Relaxed crystal structures

Al2Ge2O7 (P-31m), relaxed in r2SCAN:
{"group": "P-31m", "cell": {"a": 4.819, "c": 6.734}, "sites": [["Al", "2c", "1/3", "2/3", 0], ["Ge", "2e", 0, 0, 0.2454], ["O", "6k", 0.3453, 0, 0.1546], ["O", "1b", 0, 0, 0.5]]}
